Relaxed structures: P4/mmm TaRu(110) on R-3m Al4C3(0001)

4 cells of TaRu(110) on 6 of Al4C3(0001), with [001] along [1-210]; the film is strained by +0.6% and −1.4% in the plane and +0.9% along its normal. The learned potential PET-MAD placed the film on the substrate, for up to three pairs of terminations. DFT then relaxed up to 6 Å on each side of the interface, with the rest of the substrate held and the rest of the film rigid, and the same atoms of each slab alone.

The interface (72 Al, 54 C, 24 Ru and 24 Ta atoms), relaxed in r2SCAN+rVV10:
174
Lattice="3.3304 0 0 0 17.3054 0 0 0 50.4" pbc="T T F"
Al 3.329 1.918 7.139
Al 1.663 4.802 7.139
Al 3.329 7.687 7.139
Al 1.663 10.571 7.139
Al 3.329 13.455 7.139
Al 1.663 16.339 7.139
C 1.663 2.879 7.376
C 3.329 5.763 7.376
C 1.663 8.647 7.376
C 3.329 11.532 7.376
C 1.663 14.416 7.376
C 3.329 17.3 7.376
Al 1.667 2.881 9.317
Al 0.002 5.765 9.317
Al 1.667 8.649 9.317
Al 0.002 11.533 9.317
Al 1.667 14.418 9.317
Al 0.002 17.302 9.317
C 0 1.919 10.324
C 1.665 4.804 10.324
C 0 7.688 10.324
C 1.665 10.572 10.324
C 0 13.456 10.324
C 1.665 16.341 10.324
Al 1.667 0.957 11.305
Al 0.001 3.841 11.305
Al 1.667 6.725 11.305
Al 0.001 9.609 11.305
Al 1.667 12.494 11.305
Al 0.001 15.378 11.305
C 1.665 0.961 13.215
C 0 3.846 13.215
C 1.665 6.73 13.215
C 0 9.614 13.215
C 1.665 12.498 13.215
C 0 15.383 13.215
Al 0 1.923 13.552
Al 1.665 4.807 13.552
Al 0 7.691 13.552
Al 1.665 10.575 13.552
Al 0 13.46 13.552
Al 1.665 16.344 13.552
Al 1.665 0.961 15.371
Al 0 3.846 15.371
Al 1.665 6.73 15.371
Al 0 9.614 15.371
Al 1.665 12.498 15.371
Al 0 15.383 15.371
C 0 1.923 15.708
C 1.665 4.807 15.708
C 0 7.691 15.708
C 1.665 10.575 15.708
C 0 13.46 15.708
C 1.665 16.344 15.708
Al 0 1.923 17.62
Al 1.665 4.807 17.62
Al 0 7.691 17.62
Al 1.665 10.575 17.62
Al 0 13.46 17.62
Al 1.665 16.344 17.62
C 1.665 0.961 18.611
C 0 3.846 18.611
C 1.665 6.73 18.611
C 0 9.614 18.611
C 1.665 12.498 18.611
C 0 15.383 18.611
Al 0 0 19.602
Al 1.665 2.884 19.602
Al 0 5.769 19.602
Al 1.665 8.653 19.602
Al 0 11.537 19.602
Al 1.665 14.421 19.602
C 0 0 21.514
C 1.665 2.884 21.514
C 0 5.769 21.514
C 1.665 8.653 21.514
C 0 11.537 21.514
C 1.665 14.421 21.514
Al 1.665 0.961 21.851
Al 0 3.846 21.851
Al 1.665 6.73 21.851
Al 0 9.614 21.851
Al 1.665 12.498 21.851
Al 0 15.383 21.851
Al 0 0 23.67
Al 1.665 2.884 23.67
Al 0 5.769 23.67
Al 1.665 8.653 23.67
Al 0 11.537 23.67
Al 1.665 14.421 23.67
C 1.665 0.961 24.007
C 0 3.846 24.007
C 1.665 6.73 24.007
C 0 9.614 24.007
C 1.665 12.498 24.007
C 0 15.383 24.007
Al 1.731 0.954 25.928
Al 0.071 3.823 25.908
Al 1.708 6.756 25.922
Al 3.264 9.606 25.928
Al 1.594 12.475 25.908
Al 3.287 15.409 25.922
C 1.757 2.871 26.899
C 0.088 5.777 26.894
C 3.238 11.523 26.899
C 1.576 14.429 26.893
C 3.306 -0.002 26.963
C 1.689 8.65 26.963
Al 1.79 4.817 27.825
Al 3.206 13.469 27.825
Al 0.141 1.902 27.917
Al 1.524 10.554 27.917
Al 0.138 7.679 28.001
Al 1.527 16.332 28.001
C 1.924 4.811 29.704
C 3.072 13.464 29.704
C 0.307 1.951 29.863
C 1.358 10.603 29.863
Al 1.987 2.947 30.021
C 0.34 7.628 29.957
Al 3.009 11.6 30.021
C 1.325 16.28 29.956
Al 0.252 5.654 30.06
Al 1.413 14.307 30.06
Al 3.007 0.079 30.33
Al 1.988 8.732 30.33
Ru 2.104 4.779 32.115
Ru 2.889 13.432 32.116
Ta 0.49 2.438 32.168
Ta 0.591 7.211 32.194
Ta 1.175 11.091 32.169
Ta 1.074 15.863 32.194
Ru 2.491 0.476 32.779
Ru 2.504 9.128 32.779
Ta 0.654 4.798 34.323
Ta 1.01 13.451 34.323
Ru 2.311 2.736 34.502
Ru 2.352 6.861 34.513
Ru 2.684 11.388 34.502
Ru 2.644 15.514 34.512
Ta 0.803 0.481 34.738
Ta 0.861 9.134 34.738
Ru 2.401 4.804 36.645
Ru 2.59 13.457 36.645
Ta 0.758 2.705 36.698
Ta 0.772 6.913 36.698
Ta 0.903 11.358 36.698
Ta 0.89 15.565 36.698
Ru 2.487 0.485 36.786
Ru 2.504 9.137 36.787
Ta 0.832 0.48 38.866
Ru 2.496 2.646 38.878
Ta 0.832 4.807 38.866
Ru 2.496 6.972 38.878
Ta 0.832 9.133 38.866
Ru 2.496 11.298 38.878
Ta 0.832 13.46 38.866
Ru 2.496 15.625 38.878
Ru 2.49 0.481 41.011
Ru 2.49 4.807 41.011
Ru 2.49 9.133 41.011
Ru 2.49 13.46 41.011
Ta 0.831 2.644 41.111
Ta 0.831 6.971 41.111
Ta 0.831 11.297 41.111
Ta 0.831 15.624 41.111
Ru 2.506 2.644 43.093
Ru 2.506 6.97 43.093
Ru 2.506 11.297 43.093
Ru 2.506 15.623 43.093
Ta 0.838 0.482 43.295
Ta 0.838 4.809 43.295
Ta 0.838 9.135 43.295
Ta 0.838 13.461 43.295

The strained slab of P4/mmm TaRu(110) alone (24 Ru and 24 Ta atoms), relaxed in r2SCAN+rVV10:
48
Lattice="3.3304 0 0 0 17.3054 0 0 0 25.6" pbc="T T F"
Ta 0.833 2.642 7.274
Ta 0.833 6.969 7.274
Ta 0.833 11.295 7.274
Ta 0.833 15.621 7.274
Ru 2.501 0.48 7.521
Ru 2.501 4.806 7.521
Ru 2.501 9.133 7.521
Ru 2.501 13.459 7.521
Ta 0.834 0.479 9.5
Ru 2.498 2.643 9.547
Ta 0.834 4.806 9.5
Ru 2.498 6.969 9.547
Ta 0.834 9.132 9.5
Ru 2.498 11.295 9.547
Ta 0.834 13.458 9.5
Ru 2.498 15.622 9.547
Ru 2.497 0.48 11.716
Ta 0.832 2.643 11.709
Ru 2.497 4.806 11.716
Ta 0.832 6.969 11.709
Ru 2.497 9.132 11.716
Ta 0.832 11.295 11.709
Ru 2.497 13.459 11.716
Ta 0.832 15.621 11.709
Ta 0.833 0.478 13.873
Ru 2.497 2.643 13.885
Ta 0.833 4.805 13.873
Ru 2.497 6.97 13.885
Ta 0.833 9.131 13.873
Ru 2.497 11.296 13.885
Ta 0.833 13.457 13.873
Ru 2.497 15.623 13.885
Ru 2.491 0.479 16.018
Ru 2.491 4.805 16.018
Ru 2.491 9.131 16.018
Ru 2.491 13.458 16.018
Ta 0.832 2.643 16.118
Ta 0.832 6.969 16.118
Ta 0.832 11.295 16.118
Ta 0.832 15.621 16.118
Ru 2.507 2.642 18.1
Ru 2.507 6.968 18.1
Ru 2.507 11.295 18.1
Ru 2.507 15.621 18.1
Ta 0.839 0.48 18.302
Ta 0.839 4.807 18.302
Ta 0.839 9.133 18.302
Ta 0.839 13.459 18.302
